Relaxed structures: Fm-3m Pt(100) on P6/mmm NdGa2(10-11)

12 cells of Pt(100) on 4 of NdGa2(10-11), with [011] along [1-210]; the film is strained by +1.4% and +1.4% in the plane and −2.3% along its normal. The learned potential PET-MAD placed the film on the substrate, for up to three pairs of terminations. DFT then relaxed up to 6 Å on each side of the interface, with the rest of the substrate held and the rest of the film rigid, and the same atoms of each slab alone.

The interface (Ga40Nd20Pt72), relaxed in r2SCAN+rVV10:
132
Lattice="-8.464 0 0 0 -11.2889 0 0 0 38.4" pbc="T T F"
Ga -6.354 -7.45 7.422
Ga -2.123 -7.45 7.422
Ga -4.239 -1.806 7.422
Ga -0.006 -1.806 7.422
Nd -4.237 -9.616 7.643
Nd -0.005 -9.616 7.643
Nd -6.353 -3.972 7.643
Nd -2.121 -3.972 7.643
Ga -4.238 -6.411 8.151
Ga -0.006 -6.411 8.151
Ga -6.354 -0.766 8.151
Ga -2.122 -0.766 8.151
Ga -6.354 -10.27 9.941
Ga -2.122 -10.27 9.941
Ga -4.237 -4.625 9.941
Ga -0.005 -4.625 9.941
Nd -6.342 -7.082 10.624
Nd -2.11 -7.082 10.624
Nd -8.458 -1.438 10.624
Nd -4.226 -1.438 10.624
Ga -4.237 -9.526 10.98
Ga -0.005 -9.526 10.98
Ga -6.354 -3.882 10.98
Ga -2.122 -3.882 10.98
Ga -4.232 -7.978 12.925
Ga 0 -7.978 12.925
Ga -6.348 -2.334 12.925
Ga -2.116 -2.334 12.925
Nd -6.348 -10.404 13.389
Nd -2.116 -10.404 13.389
Nd -4.232 -4.76 13.389
Nd 0 -4.76 13.389
Ga -6.348 -7.185 13.854
Ga -2.116 -7.185 13.854
Ga -4.232 -1.541 13.854
Ga 0 -1.541 13.854
Ga -4.184 -11.195 15.668
Ga -0.045 -11.194 15.667
Ga -6.347 -5.561 15.661
Ga -2.116 -5.566 15.655
Nd -4.183 -8.022 16.222
Nd -0.049 -8.023 16.224
Nd -6.348 -2.394 16.22
Nd -2.116 -2.377 16.196
Ga -6.347 -10.499 16.558
Ga -4.21 -4.842 16.643
Ga -0.022 -4.841 16.64
Ga -2.115 -10.476 16.808
Ga -6.346 -8.732 18.264
Ga -4.15 -3.149 18.471
Ga -0.079 -3.146 18.466
Ga -2.116 -8.946 18.908
Nd -6.352 -5.502 18.879
Nd -8.281 -11.229 18.953
Nd -4.412 -11.229 18.954
Nd -2.114 -5.597 18.982
Ga -6.347 -2.415 19.352
Ga -8.23 -7.954 19.597
Ga -4.468 -7.95 19.603
Ga -2.113 -2.246 19.644
Pt -6.345 -9.489 20.833
Pt -3.623 -3.858 20.974
Pt -0.595 -3.857 20.97
Pt -3.46 -9.564 21.21
Pt -0.76 -9.566 21.212
Pt -6.343 -0.915 21.233
Pt -3.515 -6.576 21.348
Pt -0.701 -6.574 21.346
Pt -6.34 -6.743 21.353
Pt -6.341 -3.891 21.356
Pt -3.518 -1.063 21.38
Pt -0.703 -1.064 21.381
Pt -7.725 -10.864 23.203
Pt -4.959 -10.864 23.202
Pt -7.748 -8.142 23.237
Pt -4.934 -8.143 23.238
Pt -2.108 -5.202 23.218
Pt -2.11 -10.872 23.27
Pt -2.109 -8.05 23.254
Pt -7.776 -5.227 23.257
Pt -4.906 -5.226 23.257
Pt -2.11 -2.529 23.259
Pt -7.761 -2.436 23.251
Pt -4.922 -2.435 23.252
Pt -6.342 -9.502 25.182
Pt -3.52 -9.485 25.174
Pt -0.699 -9.485 25.173
Pt -6.341 -6.677 25.159
Pt -3.526 -6.661 25.175
Pt -0.692 -6.661 25.175
Pt -3.525 -3.85 25.194
Pt -0.694 -3.85 25.194
Pt -6.341 -3.833 25.167
Pt -6.342 -1.005 25.167
Pt -3.522 -1.019 25.169
Pt -0.697 -1.019 25.168
Pt -7.752 -10.899 27.075
Pt -4.931 -10.899 27.075
Pt -2.109 -10.899 27.075
Pt -7.752 -8.077 27.075
Pt -4.931 -8.077 27.075
Pt -2.109 -8.077 27.075
Pt -7.752 -5.255 27.075
Pt -4.931 -5.255 27.075
Pt -2.109 -5.255 27.075
Pt -7.752 -2.433 27.075
Pt -4.931 -2.433 27.075
Pt -2.109 -2.433 27.075
Pt -6.34 -9.488 28.991
Pt -3.518 -9.488 28.991
Pt -0.697 -9.488 28.991
Pt -6.34 -6.666 28.991
Pt -3.518 -6.666 28.991
Pt -0.697 -6.666 28.991
Pt -6.34 -3.844 28.991
Pt -3.518 -3.844 28.991
Pt -0.697 -3.844 28.991
Pt -6.34 -1.022 28.991
Pt -3.518 -1.022 28.991
Pt -0.697 -1.022 28.991
Pt -7.749 -10.897 30.859
Pt -4.928 -10.897 30.859
Pt -2.107 -10.897 30.859
Pt -7.749 -8.075 30.859
Pt -4.928 -8.075 30.859
Pt -2.107 -8.075 30.859
Pt -7.749 -5.253 30.859
Pt -4.928 -5.253 30.859
Pt -2.107 -5.253 30.859
Pt -7.749 -2.431 30.859
Pt -4.928 -2.431 30.859
Pt -2.107 -2.431 30.859

The strained slab of Fm-3m Pt(100) alone (Pt72), relaxed in r2SCAN+rVV10:
72
Lattice="-8.464 0 0 0 -11.2889 0 0 0 23.04" pbc="T T F"
Pt -6.341 -9.451 6.79
Pt -3.519 -9.45 6.791
Pt -0.699 -9.45 6.791
Pt -6.341 -6.628 6.79
Pt -3.519 -6.628 6.791
Pt -0.698 -6.628 6.791
Pt -6.341 -3.806 6.791
Pt -3.519 -3.806 6.791
Pt -0.698 -3.806 6.791
Pt -6.341 -0.984 6.791
Pt -3.519 -0.984 6.791
Pt -0.698 -0.984 6.791
Pt -7.751 -10.862 8.669
Pt -4.93 -10.862 8.669
Pt -2.109 -10.862 8.669
Pt -7.751 -8.04 8.668
Pt -4.93 -8.04 8.668
Pt -2.109 -8.039 8.669
Pt -7.751 -5.217 8.669
Pt -4.93 -5.217 8.669
Pt -2.109 -5.217 8.669
Pt -7.751 -2.395 8.669
Pt -4.93 -2.395 8.669
Pt -2.109 -2.395 8.669
Pt -6.341 -9.451 10.572
Pt -3.52 -9.451 10.572
Pt -0.699 -9.451 10.572
Pt -6.341 -6.629 10.572
Pt -3.52 -6.629 10.572
Pt -0.699 -6.629 10.572
Pt -6.341 -3.807 10.572
Pt -3.52 -3.807 10.572
Pt -0.699 -3.807 10.572
Pt -6.341 -0.984 10.572
Pt -3.52 -0.984 10.572
Pt -0.699 -0.984 10.572
Pt -7.752 -10.863 12.476
Pt -4.931 -10.863 12.476
Pt -2.11 -10.863 12.476
Pt -7.752 -8.04 12.476
Pt -4.931 -8.04 12.476
Pt -2.11 -8.04 12.476
Pt -7.752 -5.218 12.476
Pt -4.931 -5.218 12.476
Pt -2.11 -5.218 12.476
Pt -7.752 -2.396 12.476
Pt -4.931 -2.396 12.476
Pt -2.11 -2.396 12.476
Pt -6.34 -9.452 14.392
Pt -3.519 -9.452 14.392
Pt -0.697 -9.452 14.392
Pt -6.34 -6.63 14.392
Pt -3.519 -6.63 14.392
Pt -0.697 -6.63 14.392
Pt -6.34 -3.807 14.392
Pt -3.519 -3.807 14.392
Pt -0.697 -3.807 14.392
Pt -6.34 -0.985 14.392
Pt -3.519 -0.985 14.392
Pt -0.697 -0.985 14.392
Pt -7.749 -10.861 16.26
Pt -4.928 -10.861 16.26
Pt -2.107 -10.861 16.26
Pt -7.749 -8.039 16.26
Pt -4.928 -8.039 16.26
Pt -2.107 -8.039 16.26
Pt -7.749 -5.216 16.26
Pt -4.928 -5.216 16.26
Pt -2.107 -5.216 16.26
Pt -7.749 -2.394 16.26
Pt -4.928 -2.394 16.26
Pt -2.107 -2.394 16.26
